Relaxed point defects in SrCa3O4 (I4/mmm)

Each is one defect in a periodic cell, named by the atoms that it adds and removes. Nearby atoms may have rearranged, and its site needn't be the most stable one. Unless it was free, the lattice is the bulk crystal's, which may come from another functional.

O in place of one Sr atom (Ca24O33Sr7, charge +1, atomic moments summing to 0.9 μB), loosely relaxed in r2SCAN:
64
Lattice="-9.81 0 0 0 -9.81 0 -4.905 -4.905 9.7637" pbc="T T T"
Sr -4.85 -9.802 0.007
Ca -7.464 -7.453 0.003
O -4.818 -7.393 0.003
Ca -2.368 -7.275 0.001
Sr -4.972 -4.959 0.015
O -2.462 -4.908 0.005
O -7.406 -4.806 0
Sr -0.005 -4.836 0.008
Ca -2.629 -2.616 0.005
Ca -7.292 -2.355 0.003
O -4.922 -2.449 0.002
O -7.384 -7.372 2.331
O -2.453 -7.413 2.33
O -2.47 -2.457 2.346
O -7.424 -2.44 2.333
Ca -7.467 -9.82 2.355
Ca -9.831 -7.455 2.356
Ca -4.914 -7.398 2.42
Ca -7.41 -4.9 2.419
O -4.835 -9.826 2.501
Ca -2.368 -9.832 2.547
O -4.916 -4.905 2.516
Ca -2.443 -4.91 2.466
O -9.839 -4.823 2.5
Ca -9.844 -2.355 2.548
Ca -4.923 -2.431 2.462
O -9.825 -9.812 2.684
Sr -7.392 -7.379 4.825
Ca -4.921 -4.908 4.797
O -9.83 -12.27 4.918
Sr -2.479 -12.276 4.936
O -7.354 -9.82 4.911
Ca -4.927 -9.817 4.875
O -2.473 -9.818 4.917
O -4.928 -7.351 4.864
Sr -2.464 -7.359 4.878
O -9.832 -7.34 4.911
Ca -9.833 -4.914 4.874
O -7.364 -4.915 4.863
O -2.477 -4.913 4.878
Sr -7.372 -2.451 4.878
O -4.926 -2.464 4.875
Ca -9.817 -9.803 4.955
O -4.914 -4.901 7.117
Ca -4.939 -7.327 7.215
Ca -7.34 -4.926 7.215
Ca -9.817 -12.283 7.346
Ca -12.298 -9.802 7.343
O -9.821 -9.808 7.287
Ca -7.37 -9.815 7.296
O -4.933 -9.744 7.264
Ca -9.827 -7.356 7.294
O -9.755 -4.918 7.262
O -12.29 -12.275 7.434
O -7.354 -12.322 7.429
Ca -4.924 -12.273 7.398
O -7.366 -7.353 7.421
O -12.335 -7.339 7.431
Ca -12.287 -4.909 7.397
O -5.497 -5.489 9.532
O -4.924 -12.085 9.748
O -5.196 -6.907 9.734
O -6.908 -5.188 9.732
O -12.098 -4.911 9.748

O in place of one Ca atom (Ca23O33Sr8, charge -2), loosely relaxed in r2SCAN:
64
Lattice="-9.81 0 0 0 -9.81 0 -4.905 -4.905 9.7637" pbc="T T T"
Sr -4.942 -9.79 0.028
Ca -7.486 -7.349 0.01
Sr -4.926 -4.924 0.025
O -4.933 -2.453 0.034
Ca -2.448 -2.457 0.001
O -7.406 -0.004 -0.001
Sr -9.848 -9.738 0.08
Sr -9.822 -5.019 0.134
O -6.968 -7.568 2.295
O -2.587 -7.351 2.316
O -8.344 -6.972 2.281
O -7.373 -2.451 2.346
O -2.513 -2.439 2.345
Ca -7.455 -9.874 2.443
Ca -2.406 -9.765 2.444
Ca -4.791 -7.365 2.44
Ca -2.408 -4.946 2.443
Ca -4.91 -2.451 2.434
Ca -9.868 -2.442 2.448
O -4.908 -9.837 2.531
Ca -7.43 -4.864 2.451
O -4.938 -4.903 2.532
O -9.844 -10.003 2.568
O -9.904 -4.66 2.582
Sr -12.202 -7.361 4.812
Sr -7.483 -7.354 4.755
O -4.934 -2.456 4.829
O -9.839 -12.253 4.948
Ca -9.837 -9.76 4.883
O -7.386 -9.805 4.868
Ca -4.93 -9.781 4.865
O -2.477 -9.807 4.886
O -4.926 -7.361 4.884
Ca -9.839 -4.963 4.863
O -7.381 -4.909 4.876
Ca -4.933 -4.941 4.87
O -2.489 -4.914 4.887
Sr -7.405 -2.454 4.874
Sr -2.462 -2.456 4.862
O -9.844 -7.365 5.178
Ca -4.94 -12.262 7.229
O -4.934 -9.797 7.227
O -4.937 -4.931 7.224
Ca -9.842 -12.267 7.334
Ca -12.302 -9.804 7.327
O -9.837 -9.829 7.275
Ca -7.371 -9.799 7.322
Ca -4.939 -7.368 7.319
Ca -12.301 -4.916 7.319
O -9.842 -4.894 7.269
Ca -7.381 -4.922 7.322
O -12.286 -12.264 7.391
O -7.41 -12.265 7.362
O -12.309 -7.357 7.412
Ca -9.832 -7.361 7.392
O -7.372 -7.36 7.393
O -4.978 -12.281 9.428
O -9.813 -12.261 9.728
Ca -7.326 -12.264 9.748
O -4.934 -7.369 9.739
O -12.282 -9.796 9.752
O -7.368 -9.804 9.753
Ca -12.322 -7.362 9.755
O -7.384 -4.913 9.758

O in place of one Ca atom (Ca23O33Sr8, charge -4), loosely relaxed in r2SCAN:
64
Lattice="-9.81 0 0 0 -9.81 0 -4.905 -4.905 9.7637" pbc="T T T"
Sr -0.041 -4.953 0.027
Ca -7.421 -2.473 0.018
Ca -2.412 -2.464 0.03
Sr -4.919 -9.795 0.059
Sr -9.815 -9.7 0.061
Sr -4.96 -4.974 0.076
O -4.94 -2.481 0.086
O -6.976 -7.504 2.129
O -2.624 -7.377 2.254
O -10.109 -4.375 2.307
O -7.373 -2.363 2.329
O -2.565 -2.333 2.331
Ca -2.411 -9.753 2.425
Ca -7.414 -9.717 2.432
Ca -7.676 -5.211 2.448
Ca -2.417 -4.973 2.395
Ca -4.943 -2.468 2.442
Ca -9.793 -2.322 2.4
O -9.843 -9.908 2.545
O -4.892 -9.844 2.534
Ca -4.854 -7.366 2.475
O -4.856 -4.9 2.54
O -9.134 -6.416 3.375
Sr -12.024 -7.375 4.712
Ca -9.818 -4.948 4.743
Sr -7.588 -7.362 4.757
Ca -4.913 -4.982 4.848
Sr -7.359 -2.488 4.806
O -4.893 -2.46 4.839
Sr -2.433 -2.484 4.795
Ca -9.809 -9.855 4.899
O -7.347 -9.842 4.87
Ca -4.908 -9.775 4.853
O -2.482 -9.838 4.871
O -4.86 -7.379 4.88
O -2.457 -4.938 4.877
O -9.798 -2.461 4.9
O -7.246 -4.88 4.985
O -9.878 -7.76 5.477
Ca -4.907 -12.265 7.207
O -4.925 -9.795 7.198
O -4.888 -4.917 7.221
O -12.251 -12.296 7.316
Ca -9.799 -12.312 7.303
O -7.355 -12.275 7.336
Ca -12.249 -9.797 7.279
Ca -7.405 -9.808 7.293
Ca -4.905 -7.353 7.279
Ca -12.271 -4.955 7.285
O -9.816 -4.937 7.273
Ca -7.357 -4.937 7.3
O -9.825 -9.972 7.357
O -12.301 -7.37 7.43
Ca -9.814 -7.363 7.512
O -7.349 -7.363 7.451
O -4.904 -12.248 9.429
O -9.75 -12.299 9.645
Ca -12.31 -12.288 9.703
Ca -7.315 -12.263 9.732
O -12.313 -9.845 9.705
O -7.405 -9.813 9.699
O -4.909 -7.297 9.673
O -12.276 -4.935 9.698
O -7.36 -4.909 9.737

O in place of one Ca atom (Ca23O33Sr8, charge -1, atomic moments summing to 0.9 μB), loosely relaxed in r2SCAN:
64
Lattice="-9.81 0 0 0 -9.81 0 -4.905 -4.905 9.7637" pbc="T T T"
O -7.391 -9.799 0.018
Sr -4.932 -9.795 0.017
Ca -2.426 -7.363 0
O -7.368 -4.899 0
Sr -4.918 -4.918 0.01
O -2.461 -4.908 0.001
O -4.933 -2.452 0.042
Ca -2.45 -2.46 0.004
O -2.474 -0.007 0.002
Sr -9.837 -9.745 0.072
Sr -9.819 -4.988 0.086
O -8.457 -7.002 2.224
O -7.103 -7.483 2.313
O -2.631 -7.349 2.321
Ca -2.409 -9.75 2.444
Ca -4.837 -7.367 2.438
Ca -2.431 -4.956 2.443
Ca -7.403 -4.815 2.44
O -7.358 -2.454 2.352
Ca -4.896 -2.452 2.442
O -2.487 -2.458 2.351
Ca -7.431 -9.896 2.453
O -4.933 -9.818 2.524
O -4.945 -4.913 2.523
Ca -9.864 -2.448 2.454
O -9.815 -10.02 2.556
O -9.828 -4.695 2.566
Sr -12.205 -7.364 4.811
Sr -7.482 -7.363 4.836
O -4.935 -2.457 4.844
O -9.838 -12.269 4.921
Ca -9.837 -9.753 4.878
O -7.381 -9.809 4.87
Ca -4.93 -9.781 4.867
O -2.479 -9.811 4.878
O -4.943 -7.36 4.874
Ca -9.833 -4.974 4.885
O -7.376 -4.917 4.861
Ca -4.93 -4.939 4.869
O -2.479 -4.916 4.879
Sr -7.407 -2.458 4.883
Sr -2.461 -2.458 4.86
O -9.845 -7.364 5.178
Ca -4.934 -12.268 7.233
O -4.93 -9.804 7.233
O -4.932 -4.925 7.227
Ca -9.836 -12.267 7.322
Ca -12.295 -9.796 7.315
O -9.834 -9.833 7.265
Ca -7.373 -9.806 7.331
Ca -4.932 -7.366 7.322
Ca -12.298 -4.919 7.317
O -9.835 -4.892 7.264
Ca -7.374 -4.915 7.331
O -12.281 -12.262 7.378
O -7.398 -12.266 7.378
O -12.308 -7.355 7.412
Ca -9.836 -7.363 7.403
O -7.369 -7.36 7.399
O -4.947 -12.273 9.464
O -9.847 -12.262 9.743
Ca -12.352 -12.25 9.708
O -4.929 -7.365 9.749
Ca -12.316 -7.359 9.752

O in place of one Ca atom (Ca23O33Sr8, charge -3, atomic moments summing to 0.9 μB), loosely relaxed in r2SCAN:
64
Lattice="-9.81 0 0 0 -9.81 0 -4.905 -4.905 9.7637" pbc="T T T"
Sr -4.912 -9.805 0.043
Ca -7.405 -2.473 0.024
Ca -2.417 -2.462 0.011
Sr -9.814 -9.703 0.068
Sr -4.931 -4.961 0.081
O -4.913 -2.48 0.064
O -7.096 -7.431 2.239
O -2.663 -7.406 2.244
O -7.35 -2.383 2.335
O -2.481 -2.393 2.331
Ca -7.405 -9.751 2.423
Ca -2.406 -9.753 2.418
Ca -4.886 -7.358 2.45
Ca -2.32 -5.028 2.414
O -9.88 -4.488 2.351
Ca -4.913 -2.487 2.434
Ca -9.813 -2.355 2.392
O -9.817 -9.941 2.549
O -4.893 -9.851 2.524
Ca -7.696 -5.177 2.453
O -4.805 -4.906 2.538
O -9.667 -6.466 3.369
Sr -12.003 -7.355 4.682
Sr -7.561 -7.365 4.73
Ca -4.9 -9.759 4.848
Ca -4.902 -4.974 4.834
Sr -7.353 -2.472 4.808
O -4.9 -2.468 4.833
Sr -2.451 -2.466 4.816
O -9.808 -12.276 4.914
Ca -9.807 -9.855 4.89
O -7.34 -9.826 4.87
O -2.463 -9.819 4.869
O -4.891 -7.365 4.868
O -12.251 -4.915 4.898
Ca -9.826 -4.867 4.888
O -7.345 -4.909 4.887
O -9.793 -7.696 5.393
Ca -4.909 -12.27 7.211
O -4.904 -9.795 7.192
O -4.899 -4.92 7.211
O -12.255 -12.281 7.34
Ca -9.812 -12.281 7.324
O -7.369 -12.28 7.339
O -9.816 -9.925 7.337
Ca -12.245 -9.796 7.283
Ca -7.386 -9.801 7.282
Ca -4.898 -7.351 7.259
Ca -12.275 -4.948 7.3
O -9.808 -4.927 7.269
Ca -7.34 -4.939 7.294
O -12.278 -7.373 7.422
O -7.336 -7.365 7.416
Ca -9.816 -7.385 7.479
O -4.904 -12.247 9.438
Ca -12.31 -12.278 9.731
O -9.802 -12.293 9.671
Ca -7.311 -12.268 9.737
Sr -4.926 -9.852 9.735
O -7.37 -9.818 9.722
O -4.907 -7.311 9.683
O -12.273 -4.919 9.722
O -7.357 -4.919 9.721
O -12.292 -9.838 9.751

Sr in place of one O atom (Ca24O31Sr9, charge +2), loosely relaxed in r2SCAN:
64
Lattice="-9.81 0 0 0 -9.81 0 -4.905 -4.905 9.7637" pbc="T T T"
Ca -7.357 -7.358 0.013
O -4.88 -7.346 0.02
O -7.345 -4.883 0.02
Sr -4.879 -4.879 0.015
Ca -2.826 -9.445 2.096
Ca -9.443 -2.826 2.098
O -2.498 -7.27 2.319
O -7.269 -2.5 2.319
O -2.531 -2.529 2.301
Ca -7.274 -9.787 2.41
O -7.35 -7.351 2.361
Ca -9.788 -7.275 2.41
Ca -4.96 -7.265 2.435
Ca -7.265 -4.96 2.435
Ca -2.458 -4.896 2.437
Ca -4.895 -2.458 2.437
O -4.963 -9.765 2.492
O -9.764 -4.964 2.493
O -4.899 -4.9 2.531
Sr -11.008 -11.004 3.494
O -4.957 -12.254 4.872
Sr -7.368 -12.24 4.867
O -7.303 -9.77 4.927
Ca -4.904 -9.806 4.881
O -2.479 -9.842 4.926
Sr -12.239 -7.37 4.866
O -4.875 -7.351 4.862
O -9.77 -7.305 4.927
Sr -7.298 -7.299 4.878
O -12.253 -4.957 4.871
Ca -9.806 -4.905 4.881
O -7.352 -4.875 4.863
Ca -4.937 -4.937 4.871
O -9.843 -2.477 4.924
Ca -9.527 -9.528 5.164
Sr -2.67 -2.67 5.196
O -4.875 -9.819 7.219
O -9.819 -4.877 7.218
O -4.878 -4.88 7.198
Ca -9.798 -12.24 7.348
Ca -12.24 -9.798 7.349
O -9.772 -9.775 7.314
Ca -4.879 -7.361 7.286
Ca -7.361 -4.879 7.286
Ca -4.974 -12.266 7.352
O -7.358 -12.228 7.384
Ca -7.282 -9.773 7.361
O -12.228 -7.357 7.385
Ca -9.772 -7.283 7.36
O -7.334 -7.333 7.385
Ca -12.265 -4.975 7.351
O -12.255 -12.254 7.494
O -7.384 -14.67 9.687
Ca -7.36 -12.168 9.701
Sr -4.878 -9.869 9.671
O -7.322 -9.779 9.745
O -14.67 -7.384 9.688
Ca -12.168 -7.362 9.702
Ca -7.351 -7.352 9.726
O -9.779 -7.323 9.745
Sr -9.869 -4.879 9.67
Sr -4.907 -4.907 9.678
O -4.92 -12.278 9.756
O -12.278 -4.921 9.755

Sr in place of one O atom (Ca24O31Sr9, charge +4), loosely relaxed in r2SCAN:
64
Lattice="-9.81 0 0 0 -9.81 0 -4.905 -4.905 9.7637" pbc="T T T"
O -2.429 -9.801 0.034
O -9.822 -7.384 0.039
O -4.937 -7.368 0.049
Ca -2.445 -7.369 0.011
Sr -4.935 -4.877 0.032
O -2.441 -4.873 0.051
O -7.481 -9.818 0.343
O -9.803 -2.331 0.349
Sr -8.822 -10.809 2.398
Ca -2.572 -9.823 2.418
Ca -6.724 -9.284 2.413
O -2.403 -7.41 2.37
Ca -9.8 -7.237 2.422
O -7.35 -7.205 2.36
Ca -4.785 -7.218 2.448
Ca -2.596 -5.034 2.446
Ca -10.349 -3.092 2.416
O -7.261 -2.548 2.365
O -2.61 -2.455 2.36
O -4.699 -9.793 2.531
O -9.821 -5.112 2.533
Ca -7.35 -4.89 2.457
O -4.899 -4.913 2.533
Ca -4.922 -2.46 2.455
O -9.832 -12.005 4.414
O -7.623 -9.79 4.413
O -4.939 -7.395 4.843
O -12.225 -4.872 4.84
Sr -7.384 -12.236 4.925
O -4.938 -12.206 4.896
Sr -2.478 -12.235 4.912
O -12.22 -9.786 4.867
Ca -4.808 -9.815 4.896
O -9.834 -7.401 4.872
Sr -7.385 -7.334 4.91
Sr -2.47 -7.34 4.892
Ca -9.805 -5.002 4.897
O -7.414 -4.874 4.897
Ca -4.957 -4.856 4.857
Ca -9.886 -9.734 5.128
O -4.911 -4.899 7.141
O -4.954 -9.781 7.217
Ca -4.929 -7.357 7.214
Ca -12.264 -4.882 7.217
O -9.84 -4.856 7.216
Ca -4.928 -12.213 7.28
O -9.801 -9.82 7.31
Ca -7.406 -4.883 7.278
O -12.266 -12.267 7.419
O -7.396 -12.225 7.416
Ca -12.286 -9.784 7.36
O -7.353 -7.356 7.417
O -12.313 -7.309 7.422
Ca -9.836 -7.334 7.358
Ca -9.831 -12.244 7.46
Ca -7.377 -9.789 7.46
Sr -4.945 -4.867 9.43
O -12.292 -9.782 9.73
Sr -4.902 -9.812 9.704
O -9.837 -7.329 9.728
Sr -9.81 -4.909 9.702
Ca -12.304 -12.191 9.762
Ca -12.235 -7.384 9.752
Ca -7.429 -7.318 9.76

Sr in place of one O atom (Ca24O31Sr9, charge -2), loosely relaxed in r2SCAN:
64
Lattice="-9.81 0 0 0 -9.81 0 -4.905 -4.905 9.7637" pbc="T T T"
Ca -7.386 -7.387 0.005
Ca -2.425 -7.387 0.003
O -7.36 -4.907 0
Sr -4.905 -4.904 0.014
O -4.905 -2.45 -0.001
Ca -7.387 -2.426 0.004
Ca -2.426 -2.426 0.003
O -7.28 -7.282 2.337
O -2.524 -7.287 2.333
O -7.283 -2.527 2.339
O -2.528 -2.53 2.337
Ca -7.239 -9.807 2.427
Ca -2.568 -9.812 2.434
Ca -4.904 -7.34 2.431
Ca -9.807 -7.245 2.436
Ca -7.339 -4.904 2.429
Ca -2.473 -4.907 2.43
Ca -9.815 -2.575 2.426
Ca -4.906 -2.474 2.428
Sr -9.815 -9.806 2.495
O -4.904 -9.811 2.528
O -9.811 -4.909 2.528
O -4.906 -4.907 2.521
Sr -12.238 -12.239 4.84
Sr -7.387 -12.237 4.837
Sr -12.239 -7.385 4.843
Sr -7.384 -7.385 4.84
Ca -4.905 -9.81 4.905
O -4.906 -7.357 4.866
Ca -9.812 -4.905 4.904
O -7.354 -4.904 4.872
Ca -4.904 -4.906 4.859
O -2.454 -4.906 4.865
O -4.908 -2.457 4.872
Ca -9.817 -9.804 5.034
O -7.281 -9.811 4.996
O -2.529 -9.811 4.995
O -9.812 -7.281 4.993
O -9.812 -2.528 4.998
O -4.904 -4.91 7.169
Ca -9.811 -12.278 7.343
Ca -4.902 -12.254 7.289
Ca -12.278 -9.808 7.343
O -9.811 -9.812 7.307
Ca -7.344 -9.808 7.343
O -4.906 -9.814 7.255
Ca -4.903 -7.37 7.289
Ca -9.811 -7.344 7.343
Ca -12.254 -4.908 7.289
O -9.81 -4.907 7.254
Ca -7.371 -4.909 7.288
O -12.265 -12.264 7.396
O -7.355 -12.265 7.395
O -12.264 -7.355 7.395
O -7.356 -7.355 7.395
Sr -4.902 -4.909 9.589
O -4.905 -12.229 9.668
O -4.906 -7.395 9.671
O -12.226 -4.906 9.671
O -7.392 -4.906 9.667
O -9.807 -12.264 9.76
O -7.356 -9.814 9.759
Sr -4.904 -9.811 9.761
Sr -9.81 -4.906 9.761

Sr in place of one O atom (Ca24O31Sr9, charge -4), relaxed in r2SCAN:
64
Lattice="-9.81 0 0 0 -9.81 0 -4.905 -4.905 9.7637" pbc="T T T"
Ca -7.4 -7.399 0.003
O -4.904 -7.367 0.012
Ca -2.417 -7.394 0
O -7.364 -4.91 0.005
Sr -4.909 -4.902 0.039
O -2.444 -4.908 0.011
Ca -7.398 -2.413 0
O -4.9 -2.447 0.004
Ca -2.413 -2.412 0.001
O -7.234 -7.236 2.313
O -2.577 -7.235 2.3
O -7.216 -2.595 2.3
O -2.575 -2.579 2.312
Sr -9.83 -9.794 2.406
Ca -7.175 -9.812 2.385
Ca -2.639 -9.811 2.404
Ca -4.903 -7.326 2.44
Ca -9.813 -7.171 2.405
Ca -7.321 -4.909 2.437
Ca -2.486 -4.909 2.438
Ca -9.814 -2.636 2.384
Ca -4.903 -2.491 2.436
O -4.906 -9.814 2.545
O -9.809 -4.904 2.545
O -4.901 -4.911 2.532
Sr -12.204 -12.214 4.811
Sr -7.434 -12.188 4.794
Sr -12.213 -7.409 4.817
Sr -7.409 -7.419 4.81
Ca -4.908 -4.902 4.842
Ca -4.899 -9.809 4.935
O -4.905 -7.362 4.851
Ca -9.813 -4.912 4.935
O -7.355 -4.898 4.858
O -2.449 -4.907 4.851
O -4.913 -2.456 4.857
Ca -9.832 -9.793 5.085
O -7.185 -9.803 5.143
O -2.582 -9.812 5.105
O -9.811 -7.227 5.104
O -9.82 -2.625 5.147
O -4.899 -4.913 7.115
Ca -4.903 -12.24 7.256
O -9.803 -9.818 7.349
O -4.891 -9.812 7.286
Ca -4.9 -7.379 7.261
Ca -12.243 -4.911 7.26
O -9.81 -4.92 7.286
Ca -7.382 -4.907 7.257
O -12.275 -12.265 7.396
Ca -9.812 -12.29 7.39
O -7.358 -12.262 7.393
Ca -12.287 -9.81 7.383
Ca -7.331 -9.808 7.388
O -12.266 -7.354 7.394
Ca -9.809 -7.335 7.381
O -7.355 -7.345 7.395
Sr -4.909 -4.903 9.505
O -4.914 -12.209 9.617
O -4.908 -7.408 9.62
O -12.213 -4.904 9.619
O -7.413 -4.899 9.618
Sr -4.903 -9.809 9.753
Sr -9.813 -4.908 9.753

Sr in place of one O atom (Ca24O31Sr9, charge +3, atomic moments summing to 0.3 μB), loosely relaxed in r2SCAN:
64
Lattice="-9.81 0 0 0 -9.81 0 -4.905 -4.905 9.7637" pbc="T T T"
Ca -7.369 -7.369 0.004
O -4.877 -7.365 0.035
O -7.362 -4.88 0.034
Sr -4.879 -4.881 0.029
Ca -2.488 -2.49 0.012
O -2.383 -9.84 0.321
O -9.838 -2.385 0.313
Ca -7.289 -9.794 2.418
Ca -3.082 -9.266 2.391
O -7.354 -7.353 2.36
Ca -9.793 -7.287 2.417
O -2.488 -7.205 2.355
Ca -7.205 -5.028 2.45
Ca -9.271 -3.076 2.389
O -2.627 -2.63 2.362
O -7.206 -2.492 2.356
O -5.109 -9.762 2.543
Ca -5.032 -7.203 2.451
O -9.759 -5.107 2.543
Ca -2.465 -4.909 2.464
Ca -4.909 -2.466 2.465
Sr -10.871 -10.865 2.554
O -4.92 -4.92 2.556
O -2.279 -9.827 4.466
O -9.828 -2.277 4.466
Sr -7.351 -12.242 4.906
O -4.901 -12.222 4.909
O -7.362 -9.796 4.94
Ca -4.982 -9.815 4.91
Sr -12.241 -7.351 4.91
O -9.794 -7.362 4.938
Sr -7.353 -7.356 4.899
O -4.888 -7.378 4.867
Ca -9.814 -4.982 4.909
O -12.221 -4.9 4.909
O -7.379 -4.889 4.869
Ca -4.876 -4.876 4.887
Sr -12.285 -12.285 4.957
Ca -9.707 -9.709 5.071
O -4.855 -9.784 7.225
O -9.782 -4.855 7.224
O -4.899 -4.9 7.195
Ca -4.897 -12.23 7.303
O -9.818 -9.818 7.273
Ca -4.893 -7.356 7.255
Ca -12.229 -4.898 7.305
Ca -7.355 -4.895 7.253
O -7.361 -12.277 7.42
O -12.226 -12.226 7.42
Ca -9.792 -12.246 7.437
Ca -12.245 -9.793 7.437
Ca -7.335 -9.789 7.364
O -12.274 -7.361 7.423
Ca -9.788 -7.335 7.364
O -7.32 -7.321 7.437
Sr -4.865 -4.866 9.574
O -7.334 -9.804 9.731
Sr -4.906 -9.82 9.702
O -9.803 -7.336 9.732
Sr -9.82 -4.908 9.702
O -4.902 -12.25 9.755
Ca -7.325 -12.195 9.755
Ca -12.196 -7.327 9.757
O -12.25 -4.903 9.756

Sr in place of one O atom (Ca24O31Sr9, charge +1, atomic moments summing to 0.4 μB), loosely relaxed in r2SCAN:
64
Lattice="-9.81 0 0 0 -9.81 0 -4.905 -4.905 9.7637" pbc="T T T"
Ca -7.366 -7.365 0.009
O -4.903 -7.344 0.016
O -7.342 -4.905 0.011
Sr -4.878 -4.878 0.015
Ca -2.796 -9.44 2.122
Ca -9.433 -2.797 2.107
O -2.558 -7.228 2.285
O -7.223 -2.563 2.277
O -2.535 -2.538 2.273
Ca -7.284 -9.809 2.416
O -7.357 -7.356 2.36
Ca -9.807 -7.282 2.417
Ca -4.96 -7.269 2.433
Ca -7.268 -4.961 2.433
Ca -2.459 -4.887 2.436
Ca -4.886 -2.461 2.436
O -4.963 -9.769 2.509
O -9.763 -4.963 2.508
O -4.901 -4.904 2.532
Sr -10.971 -10.983 3.476
Sr -7.411 -12.21 4.832
Sr -12.213 -7.405 4.836
Ca -4.898 -9.81 4.895
Sr -7.292 -7.291 4.876
O -4.864 -7.346 4.863
O -2.45 -4.967 4.876
Ca -9.812 -4.896 4.896
O -7.346 -4.861 4.864
Ca -4.932 -4.929 4.871
O -4.971 -2.448 4.875
O -12.316 -9.875 5.002
O -7.268 -9.741 4.968
O -9.745 -7.272 4.96
O -9.882 -2.52 5.016
Ca -9.526 -9.523 5.122
Sr -2.652 -2.649 5.16
O -4.88 -9.818 7.239
O -9.817 -4.888 7.242
O -4.884 -4.884 7.198
Ca -4.981 -12.264 7.335
Ca -9.81 -12.239 7.343
Ca -12.239 -9.81 7.34
O -9.763 -9.768 7.311
Ca -4.869 -7.362 7.28
Ca -12.266 -4.979 7.336
Ca -7.365 -4.867 7.28
O -7.36 -12.223 7.382
Ca -7.291 -9.767 7.351
O -12.223 -7.36 7.38
Ca -9.765 -7.29 7.35
O -7.32 -7.318 7.388
O -12.276 -12.274 7.488
O -7.384 -14.654 9.684
Ca -7.374 -12.166 9.698
Sr -4.879 -9.863 9.687
O -7.323 -9.775 9.736
O -14.654 -7.383 9.676
Ca -12.162 -7.374 9.694
O -9.773 -7.324 9.734
Ca -7.345 -7.346 9.725
Sr -9.863 -4.88 9.69
Sr -4.906 -4.903 9.677
O -4.931 -12.276 9.751
O -12.277 -4.931 9.751

Sr in place of one O atom (Ca24O31Sr9, charge -1, atomic moments summing to 0.5 μB), relaxed in r2SCAN:
64
Lattice="-9.81 0 0 0 -9.81 0 -4.905 -4.905 9.7637" pbc="T T T"
Ca -7.381 -7.381 0.001
Sr -4.905 -4.906 0.015
Ca -7.372 -2.439 0
Ca -2.43 -2.43 0
O -7.279 -7.28 2.337
O -2.523 -7.289 2.332
O -7.284 -2.528 2.336
O -2.531 -2.533 2.336
Ca -7.184 -9.786 2.427
Ca -2.629 -9.836 2.431
Ca -4.9 -7.324 2.431
Ca -9.786 -7.182 2.433
Ca -7.322 -4.901 2.43
Ca -2.488 -4.912 2.43
Ca -9.836 -2.627 2.426
Ca -4.911 -2.489 2.429
Sr -9.813 -9.809 2.478
O -4.906 -9.811 2.526
O -9.81 -4.905 2.526
O -4.905 -4.907 2.524
Sr -12.237 -12.238 4.847
Sr -7.384 -7.385 4.846
Sr -2.441 -7.372 4.847
Sr -7.374 -2.438 4.843
Ca -4.906 -9.811 4.911
O -4.911 -7.361 4.871
Ca -9.813 -4.907 4.911
O -7.361 -4.91 4.874
Ca -4.905 -4.906 4.862
O -2.451 -4.902 4.871
O -4.902 -2.451 4.874
O -7.298 -9.82 4.977
O -2.511 -9.8 4.973
O -9.823 -7.302 4.973
O -9.803 -2.515 4.978
Ca -9.814 -9.809 5.085
O -4.906 -9.814 7.25
O -4.903 -4.907 7.169
Ca -9.81 -12.281 7.347
Ca -4.904 -12.247 7.282
Ca -12.28 -9.81 7.347
O -9.81 -9.811 7.313
Ca -7.34 -9.811 7.347
Ca -4.905 -7.375 7.281
Ca -9.811 -7.341 7.347
Ca -12.247 -4.908 7.282
O -9.807 -4.905 7.25
Ca -7.375 -4.909 7.282
O -12.267 -12.268 7.398
O -7.354 -12.268 7.396
O -12.266 -7.355 7.396
O -7.354 -7.354 7.398
Sr -4.903 -4.908 9.543
O -4.915 -12.241 9.698
Sr -4.904 -9.811 9.742
O -4.893 -7.38 9.699
O -12.241 -4.918 9.699
Sr -9.811 -4.906 9.742
O -7.38 -4.895 9.698
O -9.813 -12.269 9.759
Ca -7.343 -12.278 9.762
O -12.267 -9.814 9.76
O -7.352 -9.808 9.759
O -9.807 -7.354 9.76

Sr in place of one O atom (Ca24O31Sr9, charge -3, atomic moments summing to 0.4 μB), relaxed in r2SCAN:
64
Lattice="-9.81 0 0 0 -9.81 0 -4.905 -4.905 9.7637" pbc="T T T"
Ca -7.39 -7.391 0.001
O -4.903 -7.363 0.004
O -7.364 -4.909 0.004
Sr -4.908 -4.903 0.021
O -2.448 -4.908 0.004
O -4.902 -2.448 0.004
Ca -2.42 -2.421 -0.001
O -7.252 -7.255 2.319
O -2.547 -7.265 2.31
O -7.248 -2.564 2.315
O -2.557 -2.56 2.319
Sr -9.826 -9.795 2.419
Ca -7.192 -9.808 2.406
Ca -2.621 -9.811 2.419
Ca -4.903 -7.331 2.439
Ca -9.813 -7.189 2.419
Ca -7.327 -4.906 2.437
Ca -2.48 -4.909 2.438
Ca -9.817 -2.617 2.406
Ca -4.906 -2.485 2.436
O -4.906 -9.814 2.537
O -9.809 -4.904 2.537
O -4.901 -4.91 2.524
Sr -12.219 -12.224 4.82
Sr -7.407 -12.214 4.812
Sr -12.223 -7.398 4.826
Sr -7.397 -7.402 4.819
Ca -4.904 -9.809 4.922
O -4.905 -7.357 4.861
Ca -9.814 -4.908 4.922
O -7.353 -4.902 4.87
Ca -4.906 -4.904 4.85
O -2.455 -4.906 4.862
O -4.909 -2.458 4.87
Ca -9.822 -9.8 5.048
O -7.228 -9.808 5.081
O -2.569 -9.81 5.06
O -9.811 -7.242 5.061
O -9.814 -2.584 5.081
O -4.899 -4.911 7.142
Ca -4.904 -12.245 7.276
O -9.807 -9.815 7.318
O -4.9 -9.815 7.273
Ca -4.903 -7.377 7.276
Ca -12.245 -4.909 7.277
O -9.807 -4.912 7.273
Ca -7.377 -4.908 7.275
O -12.272 -12.266 7.395
Ca -9.813 -12.286 7.367
O -7.354 -12.267 7.392
Ca -12.283 -9.809 7.365
Ca -7.335 -9.807 7.367
O -12.268 -7.353 7.393
Ca -9.811 -7.338 7.365
O -7.355 -7.348 7.394
Sr -4.904 -4.908 9.538
O -4.911 -12.224 9.655
O -4.907 -7.403 9.651
O -12.22 -4.905 9.653
O -7.399 -4.901 9.653
Ca -7.328 -12.293 9.759
Sr -4.904 -9.812 9.753
Ca -12.295 -7.326 9.761
Sr -9.811 -4.908 9.753
